Relaxed surfaces of RbTeO3 (C2/c)

Miller indices refer to the conventional cell with roughly a = 10.1 Å, b = 6.0 Å, c = 12.0 Å, beta = 126.4°. A slab's termination, or an adsorbate's site, needn't be the most stable one. Unless it was free, the lattice is the bulk crystal's, which may come from another functional.

A (11-2) slab (36 O, 12 Rb and 12 Te atoms), relaxed in r2SCAN with the first 20 atoms held:
60
Lattice="5.9263 0 0 0.6752 11.8698 0 0 0 27.2448" pbc="T T F"
Te 3.311 3.136 12.264
O 1.37 1.228 12.444
O 4.624 1.471 12.415
O 4.722 4.428 12.395
O 1.75 4.568 12.447
Te 0 0 12.505
Te 0.338 5.935 12.505
O 4.851 7.302 12.564
O 1.88 7.442 12.616
O 1.978 10.399 12.596
O 5.231 10.641 12.567
Te 3.291 8.734 12.747
O 6.228 5.84 14.344
Rb 3.011 0.055 14.561
Rb 0.214 3.018 14.556
O 0.027 0.081 14.663
O 3.382 8.783 14.662
Rb 3.195 5.846 14.769
Rb 6.325 8.809 14.764
O 3.107 3.024 14.981
O 4.179 3.7 7.127
Te 1.204 5.871 7.18
O 2.236 7.321 7.859
Te 3.377 9.06 7.948
O 5.577 6.341 7.955
O 1.928 10.236 8.041
O 1.738 1.754 8.193
O 5.014 10.618 8.233
Te 3.144 2.882 8.337
O 1.87 4.502 8.402
Te 6.381 11.851 8.423
O 4.42 1.514 8.79
O 3.557 8.804 9.749
Rb 3.499 6.113 10.143
Rb 6.389 8.707 10.189
Rb 0.278 3.154 10.259
O 3.247 3.282 10.302
O 0.706 11.716 10.334
Rb 3.559 11.653 10.472
O 0.366 5.994 10.696
O 1.934 10.448 16.535
Te 0.191 0.188 16.603
O 4.661 1.47 16.556
O 1.621 1.421 16.721
O 4.7 10.146 16.658
Te 3.158 2.99 16.828
O 1.947 7.669 16.756
O 4.63 4.376 16.941
O 4.659 7.362 16.866
Te 3.343 8.896 16.866
Te 5.965 5.857 17.015
O 1.796 4.266 17.052
O 6.551 11.829 18.424
O 3.282 2.653 18.638
O 3.289 8.997 18.72
Rb 6.305 9.013 18.844
Rb 3.707 11.776 18.837
O 6.044 5.913 18.852
Rb 0.213 2.844 18.999
Rb 3.061 6.024 19.038

A (010) slab (48 O, 16 Rb and 16 Te atoms), relaxed in r2SCAN with the first 28 atoms held:
80
Lattice="10.1316 0 0 -2.9445 9.7387 0 0 0 28.2021" pbc="T T F"
O -0.692 5.842 12.38
O 1.341 8.766 12.38
O 5.984 1.3 12.485
O 7.741 3.57 12.485
O 4.512 6.169 12.642
O 6.269 8.439 12.642
O 0.781 0.973 12.747
O 2.813 3.897 12.747
Te 6.863 2.435 13.757
Rb 3.433 1.221 13.953
O 8.543 1.155 13.995
Rb 0.161 3.649 13.953
O 5.182 3.714 13.995
Te 0 0 14.101
Te 3.594 4.869 14.101
O 2.005 6.025 14.207
Rb 7.026 6.09 14.249
Rb 3.755 8.518 14.249
O -1.356 8.583 14.207
Te 0.325 7.304 14.445
O 4.374 5.842 15.456
O 6.407 8.766 15.456
O 0.918 1.3 15.561
O 2.676 3.57 15.561
O -0.554 6.169 15.717
O 1.203 8.439 15.717
O 5.846 0.973 15.822
O 7.879 3.897 15.822
O -1.317 6.527 6.894
O 3.445 5.266 7.504
O 0.622 4.56 7.579
Te 2.379 3.802 7.703
Rb 6.494 5.558 7.906
Te 0.087 6.441 8.013
Rb 3.675 8.298 8.172
O 0.9 1.349 9.518
O 2.527 3.737 9.59
O 1.26 8.417 9.614
O 5.931 0.849 9.729
O -0.772 6.11 9.662
O 6.001 7.712 9.687
O 7.649 3.948 9.775
Rb 8.43 1.143 10.677
Te 1.602 2.358 10.84
Te 1.873 9.659 10.845
O 3.422 1.2 10.889
Rb 5.12 3.533 10.898
O -0.028 3.652 10.973
Rb -1.384 8.517 10.964
Te 8.568 4.803 11.097
O 3.845 8.221 11.117
Rb 1.857 6.121 11.253
O 6.858 5.947 11.441
Te 5.45 7.299 11.401
O 3.265 1.078 16.761
Te 1.857 2.43 16.801
Rb 8.395 1.252 16.949
O 0.251 3.352 17.085
Te 2.03 9.673 17.105
Rb 5.154 3.648 17.238
O 3.566 8.521 17.229
O 7.016 6.069 17.313
Rb -1.418 8.402 17.304
Te 8.411 4.789 17.357
Te 5.195 7.227 17.362
Rb 1.892 6.012 17.525
O 1.111 8.817 18.427
O 5.766 1.24 18.54
O 2.408 2.842 18.515
O -0.607 5.718 18.473
O 7.798 3.548 18.588
O 6.12 8.607 18.612
O 4.493 6.218 18.684
Rb 0.081 3.429 20.031
Te 6.625 1.571 20.189
Rb 2.9 0.688 20.296
Te 5.973 8.671 20.499
O 4.215 9.429 20.623
O 9.983 0.397 20.698
O 5.221 1.658 21.308

A (31-2) slab (96 O, 32 Rb and 32 Te atoms), relaxed in r2SCAN with the first 64 atoms held:
160
Lattice="10.5258 0 0 -3.092 19.4922 0 0 0 27.9206" pbc="T T F"
Te 0.112 7.086 12.316
Te 3.829 16.832 12.316
Rb 3.767 5.867 12.409
O 9.1 5.945 12.43
Rb 7.327 8.297 12.411
Rb 7.484 15.613 12.409
O 2.291 15.691 12.43
Rb 0.518 18.043 12.411
O 1.821 0.743 12.487
O 5.658 3.34 12.533
Te 7.379 4.643 12.481
O 2.412 8.542 12.476
Te 3.975 9.516 12.481
O 5.538 10.489 12.487
O -1.151 13.086 12.533
Te 0.57 14.389 12.481
O 6.129 18.288 12.476
Te -2.834 19.262 12.481
Rb 7.431 0.988 12.551
Te 4.12 2.2 12.647
Rb 0.465 3.418 12.554
Rb 0.623 10.734 12.551
Te 7.837 11.946 12.647
Rb 4.182 13.164 12.554
O 8.191 3.619 13.779
O 1.382 13.365 13.779
O 6.522 5.745 13.866
O 4.812 8.158 13.937
O -0.287 15.491 13.866
O -1.997 17.905 13.937
O 10.112 0.868 13.968
O 4.812 1.012 13.984
O -0.488 8.302 13.952
O 3.303 10.614 13.968
O 8.529 10.758 13.984
O 3.229 18.048 13.952
O 3.103 3.425 14.054
O 1.434 5.551 14.142
O 6.82 13.171 14.054
O 5.15 15.298 14.142
Te 5.504 6.97 15.274
Te -1.305 16.716 15.274
O 7.213 0.628 15.445
Te 2.245 4.527 15.439
O 3.966 5.83 15.388
Rb 9.159 5.752 15.367
Rb 2.193 8.182 15.369
O 7.804 8.427 15.434
Te -1.159 9.4 15.439
O 0.404 10.374 15.445
Te 5.962 14.274 15.439
Rb 2.35 15.498 15.367
O 7.683 15.576 15.388
Rb 5.91 17.928 15.369
O 0.995 18.173 15.434
Te 2.558 19.147 15.439
Rb 2.298 0.873 15.51
O 0.524 3.225 15.491
Rb 5.857 3.303 15.512
Rb 6.014 10.619 15.51
Rb -0.952 13.049 15.512
O 4.241 12.971 15.491
Te 9.512 2.084 15.605
Te 2.703 11.831 15.605
Rb 1.238 7.628 7.169
Rb 2.487 1.603 7.598
O 5.242 15.151 7.692
Rb 5.611 17.907 7.886
O 2.789 4.265 8.045
O 5.165 1.675 8.229
O -1.3 8.648 8.291
O 3.823 9.216 8.297
O -0.083 0.55 8.422
O 0.388 5.487 8.449
O 0.099 11.092 8.533
O 5.765 6.975 8.58
O 1.617 18.408 8.72
O 7.639 16.368 8.96
Rb -1.082 13.572 9.136
O 4.136 12.976 9.244
Rb 2.211 15.795 9.218
Rb 5.352 4.126 9.324
Rb 8.448 6.043 9.327
Te 4.307 7.765 9.268
Te 5.378 14.317 9.287
O 7.431 0.332 9.4
Te 5.609 0.351 9.381
Rb 6.056 10.776 9.4
Te -1.477 17.434 9.426
Te 9.674 1.833 9.478
Te 1.695 4.681 9.459
O 2.836 6.742 9.512
Te 2.173 11.276 9.549
O 0.727 2.932 9.609
Te -0.609 9.682 9.599
O 6.872 13.452 9.891
O 1.242 9.573 10.126
O -0.346 16.139 10.109
O 1.377 12.609 10.542
O 8.727 10.719 10.595
O 4.846 15.434 10.652
O 2.854 4.018 10.756
O 4.894 0.919 11.022
O -0.814 8.237 10.975
O 4.857 8.359 10.979
O 3.111 17.878 11.02
O 8.072 3.636 11.079
O 0.886 5.772 11.055
O 3.386 10.769 11.052
O 9.948 1.043 11.19
O -2.062 17.972 11.189
O 6.479 5.797 11.358
O 6.862 13.119 16.563
O 4.877 0.944 16.732
O 3.393 17.873 16.73
O 5.27 15.28 16.841
O 10.23 1.038 16.9
O -0.571 8.147 16.868
O 8.484 10.558 16.942
O 3.63 10.68 16.946
O 1.929 13.144 16.866
O -2.079 17.997 16.899
O -0.039 14.898 17.164
O 8.495 3.482 17.268
O 4.614 8.197 17.325
O 1.439 6.307 17.379
O 3.161 2.778 17.811
O 1.573 9.343 17.795
O 6.469 5.464 18.029
Te 3.425 9.235 18.322
O 2.088 15.984 18.312
Te 0.643 7.64 18.371
O -0.021 12.174 18.408
Te 3.668 17.083 18.443
Te 4.292 1.483 18.495
Rb 7.285 8.14 18.521
Te 1.12 14.235 18.462
Te -2.793 18.565 18.54
O 5.91 18.584 18.521
Te 7.964 4.6 18.633
Rb 4.893 12.873 18.594
Rb 7.989 14.791 18.596
Rb 0.605 3.121 18.703
O 9.206 5.94 18.677
Te -1.491 11.151 18.653
Rb 3.898 5.344 18.785
O 5.702 2.548 18.96
O 1.199 0.508 19.201
O 7.576 11.941 19.341
O 2.717 7.825 19.387
O 2.427 13.429 19.471
O 2.898 18.366 19.498
O -1.008 9.7 19.624
O 4.115 10.269 19.629
O -2.349 17.241 19.691
O 0.026 14.652 19.876
Rb 7.73 1.009 20.035
O 8.1 3.765 20.228
Rb 0.329 17.313 20.322
Rb 1.578 11.289 20.752
